Relaxed surfaces of Fe3Pd5 (Cmmm)

Miller indices refer to the conventional cell with roughly a = 7.7 Å, b = 7.8 Å, c = 3.8 Å. A slab's termination, or an adsorbate's site, needn't be the most stable one. Unless it was free, the lattice is the bulk crystal's, which may come from another functional.

A (331) slab (21 Fe and 35 Pd atoms, net moment 81.4 μB), relaxed in r2SCAN with the first 20 atoms held:
56
Lattice="5.4322 0 0 0.1242 12.6706 0 0 0 25.3356" pbc="T T F"
Pd 2.716 3.448 10.836
Fe 5.432 3.448 10.836
Pd 1.257 1.173 11.18
Fe 4.025 1.134 11.26
Pd 2.778 11.507 11.653
Pd 5.494 11.507 11.653
Fe 1.407 9.208 12.047
Pd 4.175 9.17 12.127
Pd 2.716 6.895 12.471
Fe 5.432 6.895 12.471
Pd 1.257 4.62 12.815
Fe 4.025 4.582 12.896
Pd 2.654 2.284 13.289
Pd 5.37 2.284 13.289
Fe 1.407 12.656 13.682
Pd 4.175 12.618 13.763
Pd 2.716 10.343 14.107
Fe 5.432 10.343 14.107
Fe 4.025 8.03 14.531
Pd 1.257 8.068 14.451
Pd 4.36 11.515 7.243
Fe 1.525 11.439 7.337
Pd 2.889 9.205 7.559
Fe 5.516 9.282 7.702
Pd 1.344 6.948 7.935
Fe 4.125 6.906 8.131
Pd 0.101 4.587 8.397
Pd 2.785 4.63 8.359
Pd 4.221 2.261 8.842
Fe 1.393 2.367 8.88
Pd 2.671 0.075 9.125
Fe 5.414 -0.001 9.189
Pd 1.411 10.393 9.588
Fe 4.145 10.383 9.559
Pd 2.783 8.051 10.021
Pd 5.506 8.058 10.059
Fe 1.417 5.742 10.327
Pd 4.185 5.712 10.513
Pd 2.659 5.728 14.925
Pd 5.362 5.735 14.885
Pd 4.037 3.391 15.379
Fe 1.281 3.467 15.389
Pd 2.509 1.124 15.715
Fe 5.25 1.108 15.796
Pd 1.226 11.495 16.056
Fe 3.972 11.473 16.216
Pd 5.305 9.215 16.529
Pd 2.634 9.144 16.586
Fe 1.315 6.887 16.816
Pd 4.083 6.858 16.989
Fe 5.351 4.559 17.244
Pd 2.588 4.561 17.397
Fe 3.858 2.154 17.661
Pd 1.038 2.339 17.762
Pd 5.284 12.643 18.095
Pd 2.618 12.666 18.135

A (331) slab (21 Fe and 35 Pd atoms, net moment 81.5 μB), relaxed in r2SCAN with the first 20 atoms held:
56
Lattice="5.4322 0 0 0.1242 12.6706 0 0 0 25.3846" pbc="T T F"
Pd 1.257 4.62 10.755
Fe 4.025 4.582 10.836
Pd 2.654 2.284 11.229
Pd 5.37 2.284 11.229
Fe 1.407 12.656 11.622
Pd 4.175 12.618 11.702
Pd 2.716 10.343 12.047
Fe 5.432 10.343 12.047
Pd 1.257 8.068 12.391
Fe 4.025 8.03 12.471
Pd 2.654 5.731 12.864
Pd 5.37 5.731 12.864
Fe 1.283 3.433 13.258
Pd 4.051 3.395 13.338
Pd 2.592 1.12 13.682
Fe 5.308 1.12 13.682
Pd 1.257 11.516 14.026
Fe 4.025 11.477 14.107
Pd 2.654 9.179 14.5
Pd 5.37 9.179 14.5
Pd 2.979 12.642 7.189
Fe 5.397 0.007 7.377
Pd 1.35 10.397 7.511
Fe 4.107 10.353 7.719
Pd 2.797 8.082 7.941
Pd 0.116 8.042 7.954
Pd 4.239 5.725 8.406
Fe 1.431 5.825 8.47
Pd 2.729 3.502 8.756
Fe 5.356 3.469 8.861
Pd 1.271 1.25 9.076
Fe 3.996 1.164 9.177
Pd 2.762 11.529 9.613
Pd 5.498 11.534 9.626
Fe 1.429 9.192 9.91
Pd 4.196 9.173 10.087
Pd 2.755 6.899 10.422
Fe 5.47 6.904 10.358
Pd 4.03 6.847 14.95
Fe 1.273 6.906 14.969
Pd 2.524 4.58 15.303
Fe 5.245 4.578 15.379
Pd 1.083 2.3 15.632
Fe 3.851 2.288 15.826
Pd 5.343 12.593 16.145
Pd 2.622 12.544 16.198
Fe 1.315 10.327 16.42
Pd 4.077 10.282 16.599
Fe 5.357 7.999 16.836
Pd 2.581 8.013 16.969
Fe 3.854 5.671 17.251
Pd 1.057 5.781 17.342
Pd 2.483 3.463 17.792
Pd 5.168 3.484 17.776
Fe 1.151 1.224 17.931
Pd 3.871 1.157 18.112

A (241) slab (21 Fe and 35 Pd atoms, net moment 82 μB), relaxed in r2SCAN with the first 24 atoms held:
56
Lattice="6.6385 0 0 0.0435 10.7662 0 0 0 24.5796" pbc="T T F"
Pd 4.416 1.348 10.31
Fe 4.441 4.04 10.29
Pd 4.438 6.731 10.31
Fe 4.434 9.423 10.33
Pd 2.125 0.075 11.056
Fe 2.193 2.696 11.098
Pd 2.262 5.317 11.139
Pd 2.215 8.079 11.098
Fe 6.584 1.353 11.905
Pd 6.609 4.044 11.885
Fe 6.635 6.736 11.865
Pd 6.631 9.427 11.885
Pd 4.319 2.772 12.631
Pd 4.365 0.009 12.673
Fe 4.387 5.392 12.673
Pd 4.455 8.013 12.714
Fe 2.19 9.432 13.44
Pd 2.143 1.357 13.46
Fe 2.139 4.049 13.48
Pd 2.164 6.74 13.46
Pd 6.559 2.705 14.248
Pd 6.512 5.468 14.206
Fe 6.58 8.088 14.248
Pd 6.649 10.709 14.289
Pd 0.179 1.314 7.231
Pd 0.053 6.813 7.206
Fe 0.156 9.477 7.342
Fe 6.616 4.056 7.414
Pd 4.484 2.7 7.946
Pd 4.377 5.44 7.947
Pd 4.582 10.681 7.947
Fe 4.487 8.098 8.112
Fe 2.257 1.338 8.702
Pd 2.232 3.977 8.652
Fe 2.204 6.73 8.747
Pd 2.294 9.41 8.665
Pd 0.037 5.396 9.522
Pd 6.648 8.155 9.519
Fe 6.68 10.765 9.484
Pd 0.088 2.602 9.604
Fe 4.368 1.365 15.044
Pd 4.293 4.08 14.983
Pd 4.286 9.45 15.005
Fe 4.346 6.758 15.114
Pd 1.998 8.287 15.821
Fe 2.044 0.083 15.918
Pd 2.125 2.684 15.902
Pd 2.112 5.433 15.888
Fe 6.555 4.071 16.442
Fe 6.393 9.422 16.51
Pd 6.531 6.809 16.6
Pd 6.485 1.389 16.659
Fe 4.297 2.66 17.146
Pd 4.177 0.095 17.316
Pd 4.314 8.084 17.338
Pd 4.477 5.261 17.352

A (100) slab (9 Fe and 15 Pd atoms, net moment 34.9 μB), relaxed in r2SCAN with the first 8 atoms held:
24
Lattice="3.8159 0 0 0 7.7696 0 0 0 23.8725" pbc="T T F"
Pd 0 0 10.937
Fe 1.908 1.918 10.937
Fe 0 3.885 10.937
Fe 1.908 5.852 10.937
Pd 1.908 3.885 12.735
Pd 0 1.942 12.835
Pd 0 5.827 12.835
Pd 1.908 0 12.936
Pd 0 3.885 7.082
Fe 0 0 7.161
Fe 1.908 1.9 7.215
Fe 1.908 5.87 7.215
Pd 1.908 0 8.94
Pd 0 1.948 9.023
Pd 0 5.821 9.023
Pd 1.908 3.885 9.106
Fe 0 0 14.746
Pd 0 3.885 14.729
Fe 1.908 1.983 14.785
Fe 1.908 5.787 14.785
Pd 1.908 0 16.508
Pd 0 1.903 16.551
Pd 1.908 3.885 16.638
Pd 0 5.867 16.551

A (021) slab (12 Fe and 20 Pd atoms, net moment 46.7 μB), relaxed in r2SCAN with the first 16 atoms held:
32
Lattice="6.6385 0 0 -2.2951 6.2292 0 0 0 23.8254" pbc="T T F"
Fe 0 0 9.88
Fe 4.391 1.567 9.862
Pd 2.172 3.115 9.88
Fe -0.047 4.662 9.897
Pd 2.223 0.765 11.241
Pd -0.068 2.24 11.241
Pd 4.394 3.879 11.241
Pd 2.218 5.519 11.241
Fe 4.445 1.529 12.602
Fe 2.197 3.097 12.585
Pd -0.022 4.644 12.602
Fe -2.241 6.191 12.619
Pd 2.32 0.819 13.963
Pd 0.029 2.294 13.963
Pd 4.377 3.769 13.963
Pd 2.201 5.409 13.963
Pd 4.341 1.602 7.242
Fe 6.518 0.084 7.415
Fe 2.16 3.123 7.371
Fe -0.001 4.63 7.383
Pd 2.11 0.703 8.442
Pd 4.413 4.006 8.442
Pd -0.044 2.365 8.474
Pd 2.109 5.453 8.474
Fe 4.535 1.467 15.334
Fe 2.201 3.094 15.255
Fe -0.033 4.652 15.336
Pd -2.207 6.168 15.397
Pd 2.399 0.887 16.628
Pd 0.113 2.443 16.631
Pd 4.34 3.672 16.628
Pd 2.09 5.279 16.631

A (201) slab (12 Fe and 20 Pd atoms, net moment 47 μB), relaxed in r2SCAN with the first 16 atoms held:
32
Lattice="6.6385 0 0 2.0918 6.3003 0 0 0 23.7714" pbc="T T F"
Fe 4.391 0.804 9.832
Pd 6.588 2.359 9.832
Fe 2.146 3.914 9.832
Pd 4.314 5.509 9.832
Pd 8.662 6.251 11.106
Pd 2.172 1.567 11.177
Pd 4.412 3.184 11.248
Fe 6.537 4.717 11.177
Pd 4.394 0.776 12.523
Fe 6.591 2.331 12.523
Pd 2.121 3.926 12.523
Fe 4.289 5.521 12.523
Pd 6.469 4.668 13.798
Pd 2.218 1.601 13.94
Fe 4.343 3.134 13.869
Pd 8.709 6.285 13.869
Pd 4.551 0.791 7.228
Pd 2.185 4.069 7.228
Fe 6.61 2.372 7.343
Fe 4.334 5.526 7.343
Pd 2.157 1.557 8.304
Pd 4.383 3.163 8.393
Fe 0.015 0.011 8.467
Pd 6.586 4.753 8.513
Pd 6.505 2.345 15.233
Pd 4.276 5.435 15.233
Fe 4.432 0.663 15.256
Fe 2.026 3.998 15.256
Fe 2.023 1.46 16.386
Pd 4.064 2.933 16.391
Pd 6.504 4.693 16.544
Pd 8.67 6.257 16.59

A (111) slab (12 Fe and 20 Pd atoms, net moment 46.7 μB), relaxed in r2SCAN with the first 12 atoms held:
32
Lattice="5.4322 0 0 0.1242 6.6373 0 0 0 25.9983" pbc="T T F"
Pd 2.778 4.416 11.053
Pd 5.494 4.416 11.053
Pd 1.257 0.045 11.792
Fe 4.15 6.609 11.843
Pd 2.716 2.194 12.614
Fe 5.432 2.194 12.614
Pd 4.175 4.343 13.436
Fe 1.407 4.416 13.384
Pd 2.778 6.609 14.175
Pd 5.494 6.609 14.175
Pd 1.257 2.238 14.914
Fe 4.025 2.166 14.966
Pd 4.369 6.467 7.274
Fe 1.393 0.102 7.396
Pd 0.08 2.244 7.919
Pd 2.788 2.231 7.926
Pd 1.396 4.512 8.572
Fe 4.135 4.405 8.743
Fe 0.047 0.051 9.488
Pd 2.893 6.618 9.527
Fe 1.425 2.23 10.178
Pd 4.191 2.15 10.33
Pd 2.682 4.382 15.721
Fe 5.413 4.373 15.753
Fe 1.446 6.599 16.549
Pd 4.184 6.556 16.514
Pd 2.655 2.167 17.347
Pd 5.342 2.169 17.32
Fe 4.018 4.34 17.914
Pd 1.195 4.41 18.058
Fe 0.153 6.626 18.623
Pd 2.818 6.47 18.795
